Relaxed surfaces of Sc2O3 (Ia-3)

Miller indices refer to the conventional cell with roughly a = 9.8 Å. A slab's termination, or an adsorbate's site, needn't be the most stable one. Unless it was free, the lattice is the bulk crystal's, which may come from another functional.

A (111) slab (72 O and 48 Sc atoms), relaxed in r2SCAN:
120
Lattice="13.9096 0 0 6.9548 12.0461 0 0 0 22.5905" pbc="T T F"
O 5.31 3.018 7.509
O 8.641 3.09 7.509
O 6.913 5.938 7.509
O 7.184 0.057 7.818
O 3.412 5.796 7.818
O 10.268 6.193 7.818
O 14.094 6.086 7.925
O 12.133 8.843 7.925
O 15.502 9.163 7.925
O 15.751 3.256 7.975
O 8.854 8.824 7.975
O 17.124 12.013 7.975
Sc 6.955 4.015 8.234
Sc 12.155 6.786 8.294
Sc 15.865 7.133 8.294
Sc 13.709 10.173 8.294
Sc 5.569 1.212 8.406
Sc 10.076 4.217 8.406
Sc 5.22 6.617 8.406
Sc 8.711 1.294 8.517
Sc 3.72 3.856 8.517
Sc 14.014 4.102 8.534
Sc 8.434 6.897 8.517
Sc 10.455 9.905 8.534
Sc 17.26 10.085 8.534
Sc 11.856 0.805 8.77
Sc 1.724 1.376 8.77
O 13.571 1.943 8.797
Sc 7.284 9.866 8.77
O 19.351 10.781 8.797
O 8.807 11.368 8.797
O 12.057 4.696 9.063
O 17.723 8.094 9.063
O 11.948 11.302 9.063
O 3.716 1.758 9.245
O 10.529 2.339 9.245
O 6.619 7.949 9.245
O 6.938 2.187 9.508
O 5.38 4.944 9.508
O 8.546 4.915 9.508
O 15.495 7.027 10.299
O 12.247 7.159 10.299
O 13.986 9.906 10.299
O 14.247 4.094 10.549
O 10.331 9.707 10.549
O 17.15 10.291 10.549
O 8.863 0.737 10.717
O 3.162 4.002 10.717
O 8.84 7.307 10.717
O 12.063 0.715 10.787
O 1.542 1.242 10.787
O 7.259 10.089 10.787
Sc 13.585 2.144 11.115
Sc 12.417 5.126 11.07
Sc 17.172 8.19 11.07
Sc 19.17 10.693 11.115
Sc 12.14 10.776 11.07
Sc 8.974 11.255 11.115
Sc 3.477 2.008 11.295
Sc 10.432 2.008 11.295
Sc 6.955 8.031 11.295
Sc 13.91 8.031 11.295
Sc 7.28 1.871 11.476
Sc 4.935 4.806 11.476
Sc 15.679 5.285 11.52
Sc 8.65 5.369 11.476
Sc 10.647 7.871 11.52
Sc 15.403 10.936 11.52
O 5.412 2.774 11.803
O 8.801 3.3 11.803
O 6.651 5.972 11.803
O 3.793 0.013 11.874
O 12.001 3.278 11.874
O 5.07 8.754 11.874
O 10.669 5.77 12.041
O 17.488 6.355 12.041
O 13.572 11.968 12.041
O 13.833 6.155 12.292
O 15.572 8.902 12.292
O 12.324 9.035 12.292
O 13.926 1.828 13.082
O 8.53 11.118 13.082
O 19.273 11.146 13.082
O 10.335 1.676 13.346
O 3.239 2.258 13.346
O 7.291 8.112 13.346
O 15.871 4.759 13.527
O 10.096 7.968 13.527
O 15.762 11.365 13.527
O 7.294 2.072 13.793
Sc 5.231 2.64 13.821
Sc 9.008 3.21 13.821
O 5.103 4.693 13.793
O 8.468 5.28 13.793
Sc 6.625 6.196 13.821
Sc 3.235 0.16 14.074
Sc 12.154 2.722 14.074
Sc 10.56 5.976 14.057
Sc 17.364 6.157 14.057
Sc 5.476 9.165 14.074
Sc 13.805 11.959 14.057
Sc 15.295 2.804 14.185
Sc 8.69 9.444 14.185
Sc 17.743 11.844 14.185
Sc 14.11 5.889 14.296
Sc 11.954 8.928 14.296
Sc 15.664 9.276 14.296
Sc 0 0 14.356
O 5.114 0.76 14.615
O 10.695 4.049 14.615
O 5.056 7.238 14.615
O 12.318 6.899 14.666
O 15.686 7.218 14.666
O 13.725 9.975 14.666
O 13.68 3.958 14.773
O 17.551 9.868 14.773
O 10.497 10.266 14.773
O 12.223 0.925 15.081
O 1.645 0.998 15.081
O 6.997 10.123 15.081

A (111) slab with F added as an adsorbate (1 F, 72 O and 48 Sc atoms, net moment 1 μB), relaxed in r2SCAN with the first 68 atoms held:
121
Lattice="13.9096 0 0 6.9548 12.0461 0 0 0 22.5905" pbc="T T F"
O 5.31 3.018 6.259
O 8.641 3.09 6.259
O 6.913 5.938 6.259
O 7.184 0.057 6.568
O 3.412 5.796 6.568
O 10.268 6.193 6.568
O 15.751 3.256 6.725
O 14.094 6.086 6.675
O 8.854 8.824 6.725
O 12.133 8.843 6.675
O 15.502 9.163 6.675
O 17.124 12.013 6.725
Sc 6.955 4.015 6.984
Sc 12.155 6.786 7.044
Sc 15.865 7.133 7.044
Sc 13.709 10.173 7.044
Sc 5.569 1.212 7.156
Sc 10.076 4.217 7.156
Sc 5.22 6.617 7.156
Sc 8.711 1.294 7.267
Sc 3.72 3.856 7.267
Sc 14.014 4.102 7.284
Sc 8.434 6.897 7.267
Sc 10.455 9.905 7.284
Sc 17.26 10.085 7.284
Sc 11.856 0.805 7.52
Sc 1.724 1.376 7.52
O 13.571 1.943 7.547
Sc 7.284 9.866 7.52
O 19.351 10.781 7.547
O 8.807 11.368 7.547
O 12.057 4.696 7.813
O 17.723 8.094 7.813
O 11.948 11.302 7.813
O 3.716 1.758 7.995
O 10.529 2.339 7.995
O 6.619 7.949 7.995
O 6.938 2.187 8.258
O 5.38 4.944 8.258
O 8.546 4.915 8.258
O 15.495 7.027 9.049
O 12.247 7.159 9.049
O 13.986 9.906 9.049
O 14.247 4.094 9.299
O 10.331 9.707 9.299
O 17.15 10.291 9.299
O 8.863 0.737 9.467
O 12.063 0.715 9.537
O 1.542 1.242 9.537
O 3.162 4.002 9.467
O 8.84 7.307 9.467
O 7.259 10.089 9.537
Sc 12.417 5.126 9.82
Sc 17.172 8.19 9.82
Sc 12.14 10.776 9.82
Sc 13.585 2.144 9.865
Sc 19.17 10.693 9.865
Sc 8.974 11.255 9.865
Sc 3.477 2.008 10.045
Sc 10.432 2.008 10.045
Sc 6.955 8.031 10.045
Sc 13.91 8.031 10.045
Sc 7.28 1.871 10.226
Sc 4.935 4.806 10.226
Sc 8.65 5.369 10.226
Sc 15.679 5.285 10.27
Sc 10.647 7.871 10.27
Sc 15.403 10.936 10.27
O 6.665 5.98 10.538
O 3.793 0.008 10.625
O 5.41 2.747 10.563
O 8.809 3.297 10.565
O 12.002 3.268 10.619
O 5.065 8.745 10.622
O 10.67 5.767 10.795
O 13.582 11.963 10.797
O 17.447 6.288 10.881
O 13.782 6.215 11.035
O 15.575 8.905 11.039
O 12.317 9.042 11.045
O 8.53 11.116 11.831
O 19.277 11.144 11.829
O 13.99 1.932 11.898
O 10.362 1.675 12.099
O 3.255 2.243 12.095
O 7.273 8.108 12.108
O 15.596 4.711 12.186
O 10.087 7.968 12.272
O 15.788 11.362 12.277
O 5.183 4.673 12.461
O 7.315 2.071 12.56
Sc 5.244 2.636 12.6
Sc 9.024 3.213 12.58
O 8.484 5.274 12.558
Sc 6.613 6.184 12.563
Sc 3.261 0.125 12.816
Sc 12.167 2.674 12.755
Sc 10.546 5.982 12.806
Sc 5.46 9.131 12.832
Sc 13.831 11.951 12.81
Sc 8.669 9.44 12.939
Sc 17.761 11.829 12.944
Sc 3.455 5.918 12.993
Sc 14.1 6.049 13.024
Sc 11.947 8.947 13.048
Sc 15.694 9.26 13.04
Sc 0.033 0.028 13.091
Sc 1.651 2.841 13.157
O 10.758 4.048 13.347
O 5.133 0.733 13.351
O 5.009 7.176 13.363
O 15.704 7.2 13.413
O 13.746 9.958 13.405
O 12.296 6.93 13.452
O 17.565 9.867 13.542
O 10.487 10.254 13.534
O 13.714 4.057 13.562
O 12.247 0.935 13.82
O 6.982 10.13 13.819
O 1.702 0.95 13.865
F 3.05 4.173 14.22

A (111) slab with F added as an adsorbate (1 F, 72 O and 48 Sc atoms, net moment 1 μB), relaxed in r2SCAN with the first 68 atoms held:
121
Lattice="13.9096 0 0 6.9548 12.0461 0 0 0 22.5905" pbc="T T F"
O 5.31 3.018 6.259
O 8.641 3.09 6.259
O 6.913 5.938 6.259
O 7.184 0.057 6.568
O 3.412 5.796 6.568
O 10.268 6.193 6.568
O 15.751 3.256 6.725
O 14.094 6.086 6.675
O 8.854 8.824 6.725
O 12.133 8.843 6.675
O 15.502 9.163 6.675
O 17.124 12.013 6.725
Sc 6.955 4.015 6.984
Sc 12.155 6.786 7.044
Sc 15.865 7.133 7.044
Sc 13.709 10.173 7.044
Sc 5.569 1.212 7.156
Sc 10.076 4.217 7.156
Sc 5.22 6.617 7.156
Sc 8.711 1.294 7.267
Sc 3.72 3.856 7.267
Sc 14.014 4.102 7.284
Sc 8.434 6.897 7.267
Sc 10.455 9.905 7.284
Sc 17.26 10.085 7.284
Sc 11.856 0.805 7.52
Sc 1.724 1.376 7.52
O 13.571 1.943 7.547
Sc 7.284 9.866 7.52
O 19.351 10.781 7.547
O 8.807 11.368 7.547
O 12.057 4.696 7.813
O 17.723 8.094 7.813
O 11.948 11.302 7.813
O 3.716 1.758 7.995
O 10.529 2.339 7.995
O 6.619 7.949 7.995
O 6.938 2.187 8.258
O 5.38 4.944 8.258
O 8.546 4.915 8.258
O 15.495 7.027 9.049
O 12.247 7.159 9.049
O 13.986 9.906 9.049
O 14.247 4.094 9.299
O 10.331 9.707 9.299
O 17.15 10.291 9.299
O 8.863 0.737 9.467
O 12.063 0.715 9.537
O 1.542 1.242 9.537
O 3.162 4.002 9.467
O 8.84 7.307 9.467
O 7.259 10.089 9.537
Sc 12.417 5.126 9.82
Sc 17.172 8.19 9.82
Sc 12.14 10.776 9.82
Sc 13.585 2.144 9.865
Sc 19.17 10.693 9.865
Sc 8.974 11.255 9.865
Sc 3.477 2.008 10.045
Sc 10.432 2.008 10.045
Sc 6.955 8.031 10.045
Sc 13.91 8.031 10.045
Sc 7.28 1.871 10.226
Sc 4.935 4.806 10.226
Sc 8.65 5.369 10.226
Sc 15.679 5.285 10.27
Sc 10.647 7.871 10.27
Sc 15.403 10.936 10.27
O 3.789 0.018 10.629
O 5.43 2.782 10.582
O 8.784 3.312 10.584
O 11.999 3.272 10.63
O 6.649 5.951 10.583
O 5.076 8.755 10.629
O 10.709 5.79 10.766
O 17.452 6.379 10.767
O 13.57 11.924 10.767
O 13.832 6.159 11.043
O 15.569 8.9 11.044
O 12.327 9.033 11.044
O 13.924 1.828 11.833
O 8.532 11.119 11.834
O 19.273 11.143 11.834
O 10.314 1.669 12.114
O 3.247 2.278 12.113
O 7.306 8.097 12.113
O 15.845 4.759 12.281
O 10.105 7.989 12.28
O 15.776 11.345 12.281
O 7.339 1.901 12.394
O 4.931 4.738 12.394
O 8.593 5.406 12.395
Sc 5.377 2.718 12.64
Sc 8.863 3.3 12.644
Sc 6.619 6.025 12.643
Sc 3.258 0.2 12.81
Sc 12.11 2.722 12.81
Sc 10.566 5.973 12.771
Sc 17.363 6.163 12.773
Sc 5.498 9.125 12.811
Sc 13.799 11.957 12.772
Sc 15.302 2.804 12.931
Sc 8.688 9.439 12.933
Sc 17.741 11.847 12.933
Sc 14.096 5.905 13.047
Sc 11.978 8.932 13.048
Sc 15.657 9.253 13.048
Sc 0.001 0 13.092
O 5.13 0.803 13.363
O 10.646 4.04 13.359
O 12.327 6.917 13.421
O 5.087 7.2 13.362
O 15.665 7.218 13.422
O 13.737 9.957 13.422
O 13.652 3.967 13.504
O 17.557 9.838 13.505
O 10.521 10.284 13.505
F 6.956 4.017 13.734
O 12.222 0.924 13.826
O 1.645 1 13.825
O 6.999 10.122 13.826

A (111) slab with F added as an adsorbate (1 F, 72 O and 48 Sc atoms, net moment 1 μB), relaxed in r2SCAN with the first 68 atoms held:
121
Lattice="13.9096 0 0 6.9548 12.0461 0 0 0 22.5905" pbc="T T F"
O 5.31 3.018 6.259
O 8.641 3.09 6.259
O 6.913 5.938 6.259
O 7.184 0.057 6.568
O 3.412 5.796 6.568
O 10.268 6.193 6.568
O 15.751 3.256 6.725
O 14.094 6.086 6.675
O 8.854 8.824 6.725
O 12.133 8.843 6.675
O 15.502 9.163 6.675
O 17.124 12.013 6.725
Sc 6.955 4.015 6.984
Sc 12.155 6.786 7.044
Sc 15.865 7.133 7.044
Sc 13.709 10.173 7.044
Sc 5.569 1.212 7.156
Sc 10.076 4.217 7.156
Sc 5.22 6.617 7.156
Sc 8.711 1.294 7.267
Sc 3.72 3.856 7.267
Sc 14.014 4.102 7.284
Sc 8.434 6.897 7.267
Sc 10.455 9.905 7.284
Sc 17.26 10.085 7.284
Sc 11.856 0.805 7.52
Sc 1.724 1.376 7.52
O 13.571 1.943 7.547
Sc 7.284 9.866 7.52
O 19.351 10.781 7.547
O 8.807 11.368 7.547
O 12.057 4.696 7.813
O 17.723 8.094 7.813
O 11.948 11.302 7.813
O 3.716 1.758 7.995
O 10.529 2.339 7.995
O 6.619 7.949 7.995
O 6.938 2.187 8.258
O 5.38 4.944 8.258
O 8.546 4.915 8.258
O 15.495 7.027 9.049
O 12.247 7.159 9.049
O 13.986 9.906 9.049
O 14.247 4.094 9.299
O 10.331 9.707 9.299
O 17.15 10.291 9.299
O 8.863 0.737 9.467
O 12.063 0.715 9.537
O 1.542 1.242 9.537
O 3.162 4.002 9.467
O 8.84 7.307 9.467
O 7.259 10.089 9.537
Sc 12.417 5.126 9.82
Sc 17.172 8.19 9.82
Sc 12.14 10.776 9.82
Sc 13.585 2.144 9.865
Sc 19.17 10.693 9.865
Sc 8.974 11.255 9.865
Sc 3.477 2.008 10.045
Sc 10.432 2.008 10.045
Sc 6.955 8.031 10.045
Sc 13.91 8.031 10.045
Sc 7.28 1.871 10.226
Sc 4.935 4.806 10.226
Sc 8.65 5.369 10.226
Sc 15.679 5.285 10.27
Sc 10.647 7.871 10.27
Sc 15.403 10.936 10.27
O 5.425 2.778 10.596
O 8.782 3.31 10.582
O 12.003 3.273 10.626
O 6.65 5.951 10.576
O 5.072 8.754 10.627
O 3.778 0.037 10.665
O 10.709 5.786 10.767
O 17.446 6.375 10.771
O 13.561 11.927 10.76
O 15.566 8.896 11.04
O 12.327 9.039 11.044
O 13.843 6.149 11.056
O 13.919 1.827 11.842
O 8.532 11.088 11.83
O 19.277 11.144 11.831
O 10.321 1.675 12.108
O 7.29 8.085 12.111
O 3.231 2.395 12.155
O 15.883 4.694 12.278
O 10.121 7.983 12.279
O 15.749 11.334 12.277
O 7.346 1.898 12.403
O 4.946 4.746 12.387
O 8.589 5.396 12.396
Sc 8.883 3.292 12.639
Sc 6.626 6.044 12.635
Sc 5.436 2.752 12.665
Sc 3.254 0.092 12.841
Sc 12.086 2.704 12.809
Sc 10.556 5.969 12.77
Sc 17.379 6.17 12.779
Sc 5.485 9.119 12.816
Sc 13.795 11.948 12.758
Sc 8.664 9.405 12.928
Sc 17.731 11.841 12.927
Sc 15.244 2.809 12.983
Sc 11.963 8.922 13.049
Sc 15.654 9.269 13.039
Sc 14.062 5.911 13.065
Sc 20.842 12.023 13.079
O 5.087 0.834 13.313
O 10.647 4.04 13.369
O 12.327 6.913 13.437
O 5.082 7.192 13.377
O 15.657 7.186 13.396
O 13.716 9.962 13.423
O 13.645 3.973 13.525
O 17.548 9.837 13.496
O 10.497 10.271 13.542
F 6.941 4.006 13.75
O 12.222 0.907 13.826
O 1.672 0.983 13.807
O 6.99 10.116 13.826

A (111) slab (72 O and 48 Sc atoms), relaxed in HSE06+D4 with the first 68 atoms held:
120
Lattice="13.9096 0 0 6.9548 12.0461 0 0 0 22.5905" pbc="T T F"
O 5.31 3.018 6.259
O 8.641 3.09 6.259
O 6.913 5.938 6.259
O 7.184 0.057 6.568
O 3.412 5.796 6.568
O 10.268 6.193 6.568
O 15.751 3.256 6.725
O 14.094 6.086 6.675
O 8.854 8.824 6.725
O 12.133 8.843 6.675
O 15.502 9.163 6.675
O 17.124 12.013 6.725
Sc 6.955 4.015 6.984
Sc 12.155 6.786 7.044
Sc 15.865 7.133 7.044
Sc 13.709 10.173 7.044
Sc 5.569 1.212 7.156
Sc 10.076 4.217 7.156
Sc 5.22 6.617 7.156
Sc 8.711 1.294 7.267
Sc 3.72 3.856 7.267
Sc 14.014 4.102 7.284
Sc 8.434 6.897 7.267
Sc 10.455 9.905 7.284
Sc 17.26 10.085 7.284
Sc 11.856 0.805 7.52
Sc 1.724 1.376 7.52
O 13.571 1.943 7.547
Sc 7.284 9.866 7.52
O 19.351 10.781 7.547
O 8.807 11.368 7.547
O 12.057 4.696 7.813
O 17.723 8.094 7.813
O 11.948 11.302 7.813
O 3.716 1.758 7.995
O 10.529 2.339 7.995
O 6.619 7.949 7.995
O 6.938 2.187 8.258
O 5.38 4.944 8.258
O 8.546 4.915 8.258
O 15.495 7.027 9.049
O 12.247 7.159 9.049
O 13.986 9.906 9.049
O 14.247 4.094 9.299
O 10.331 9.707 9.299
O 17.15 10.291 9.299
O 8.863 0.737 9.467
O 12.063 0.715 9.537
O 1.542 1.242 9.537
O 3.162 4.002 9.467
O 8.84 7.307 9.467
O 7.259 10.089 9.537
Sc 12.417 5.126 9.82
Sc 17.172 8.19 9.82
Sc 12.14 10.776 9.82
Sc 13.585 2.144 9.865
Sc 19.17 10.693 9.865
Sc 8.974 11.255 9.865
Sc 3.477 2.008 10.045
Sc 10.432 2.008 10.045
Sc 6.955 8.031 10.045
Sc 13.91 8.031 10.045
Sc 7.28 1.871 10.226
Sc 4.935 4.806 10.226
Sc 8.65 5.369 10.226
Sc 15.679 5.285 10.27
Sc 10.647 7.871 10.27
Sc 15.403 10.936 10.27
O 5.411 2.772 10.544
O 8.803 3.3 10.544
O 6.65 5.974 10.544
O 3.79 0.014 10.614
O 12.002 3.275 10.614
O 5.072 8.757 10.614
O 10.67 5.773 10.777
O 17.485 6.354 10.777
O 13.574 11.965 10.777
O 13.84 6.152 11.026
O 15.571 8.909 11.026
O 12.318 9.031 11.026
O 13.921 1.827 11.814
O 8.531 11.123 11.814
O 19.276 11.142 11.814
O 10.331 1.675 12.08
O 3.24 2.261 12.08
O 7.293 8.109 12.08
O 15.877 4.763 12.268
O 10.096 7.961 12.268
O 15.756 11.368 12.268
O 7.293 2.076 12.516
Sc 5.232 2.638 12.544
Sc 9.009 3.212 12.544
O 5.107 4.692 12.516
O 8.465 5.278 12.516
Sc 6.623 6.195 12.544
Sc 3.235 0.16 12.788
Sc 12.154 2.721 12.788
Sc 10.566 5.974 12.78
Sc 17.363 6.164 12.78
Sc 5.476 9.165 12.788
Sc 13.8 11.955 12.78
Sc 15.295 2.801 12.899
Sc 8.688 9.446 12.899
Sc 17.746 11.845 12.899
Sc 14.113 5.887 13.015
Sc 11.951 8.927 13.015
Sc 15.665 9.279 13.015
Sc 0 0 13.064
O 5.115 0.761 13.322
O 10.693 4.049 13.322
O 5.057 7.236 13.322
O 12.321 6.896 13.374
O 15.686 7.223 13.374
O 13.721 9.973 13.374
O 13.679 3.959 13.469
O 17.551 9.867 13.469
O 10.499 10.266 13.469
O 12.222 0.921 13.784
O 1.642 1.001 13.784
O 7.001 10.124 13.784

A (111) slab with F added as an adsorbate (1 F, 72 O and 48 Sc atoms, net moment 1 μB), relaxed in HSE06+D4 with the first 68 atoms held:
121
Lattice="13.9096 0 0 6.9548 12.0461 0 0 0 22.5905" pbc="T T F"
O 5.31 3.018 6.259
O 8.641 3.09 6.259
O 6.913 5.938 6.259
O 7.184 0.057 6.568
O 3.412 5.796 6.568
O 10.268 6.193 6.568
O 15.751 3.256 6.725
O 14.094 6.086 6.675
O 8.854 8.824 6.725
O 12.133 8.843 6.675
O 15.502 9.163 6.675
O 17.124 12.013 6.725
Sc 6.955 4.015 6.984
Sc 12.155 6.786 7.044
Sc 15.865 7.133 7.044
Sc 13.709 10.173 7.044
Sc 5.569 1.212 7.156
Sc 10.076 4.217 7.156
Sc 5.22 6.617 7.156
Sc 8.711 1.294 7.267
Sc 3.72 3.856 7.267
Sc 14.014 4.102 7.284
Sc 8.434 6.897 7.267
Sc 10.455 9.905 7.284
Sc 17.26 10.085 7.284
Sc 11.856 0.805 7.52
Sc 1.724 1.376 7.52
O 13.571 1.943 7.547
Sc 7.284 9.866 7.52
O 19.351 10.781 7.547
O 8.807 11.368 7.547
O 12.057 4.696 7.813
O 17.723 8.094 7.813
O 11.948 11.302 7.813
O 3.716 1.758 7.995
O 10.529 2.339 7.995
O 6.619 7.949 7.995
O 6.938 2.187 8.258
O 5.38 4.944 8.258
O 8.546 4.915 8.258
O 15.495 7.027 9.049
O 12.247 7.159 9.049
O 13.986 9.906 9.049
O 14.247 4.094 9.299
O 10.331 9.707 9.299
O 17.15 10.291 9.299
O 8.863 0.737 9.467
O 12.063 0.715 9.537
O 1.542 1.242 9.537
O 3.162 4.002 9.467
O 8.84 7.307 9.467
O 7.259 10.089 9.537
Sc 12.417 5.126 9.82
Sc 17.172 8.19 9.82
Sc 12.14 10.776 9.82
Sc 13.585 2.144 9.865
Sc 19.17 10.693 9.865
Sc 8.974 11.255 9.865
Sc 3.477 2.008 10.045
Sc 10.432 2.008 10.045
Sc 6.955 8.031 10.045
Sc 13.91 8.031 10.045
Sc 7.28 1.871 10.226
Sc 4.935 4.806 10.226
Sc 8.65 5.369 10.226
Sc 15.679 5.285 10.27
Sc 10.647 7.871 10.27
Sc 15.403 10.936 10.27
O 5.397 2.781 10.529
O 3.8 0.014 10.611
O 8.826 3.313 10.552
O 12.007 3.279 10.613
O 6.648 5.982 10.555
O 5.081 8.761 10.609
O 10.668 5.785 10.783
O 17.487 6.356 10.781
O 13.653 11.963 10.867
O 13.835 6.143 11.029
O 15.542 8.828 11.018
O 12.314 9.032 11.024
O 13.922 1.83 11.812
O 8.53 11.126 11.81
O 19.145 11.136 11.883
O 10.335 1.704 12.076
O 3.254 2.247 12.091
O 7.28 8.135 12.082
O 15.951 11.127 12.177
O 15.881 4.754 12.262
O 10.085 7.987 12.267
O 7.273 2.154 12.435
Sc 5.249 2.632 12.537
O 5.104 4.71 12.53
O 8.456 5.298 12.533
Sc 9.004 3.229 12.571
Sc 6.611 6.205 12.553
Sc 5.528 9.192 12.72
Sc 3.273 0.166 12.799
Sc 12.17 2.765 12.784
Sc 10.558 6 12.783
Sc 17.364 6.148 12.779
Sc 15.308 2.787 12.902
Sc 8.697 9.47 12.909
Sc 7.051 0.03 12.954
Sc 13.868 0.016 13.05
Sc 14.099 5.872 13.017
Sc 11.947 8.96 13.009
Sc 15.514 9.188 12.989
Sc 10.625 0.019 13.11
O 5.192 0.754 13.321
O 10.705 4.081 13.311
O 5.028 7.29 13.304
O 12.324 6.925 13.365
O 15.669 7.186 13.41
O 13.725 9.997 13.371
O 13.694 3.957 13.48
O 10.492 10.28 13.49
O 17.442 9.841 13.559
O 1.642 0.987 13.771
O 12.235 0.998 13.815
O 6.985 10.14 13.775
F 8.775 0.557 14.185
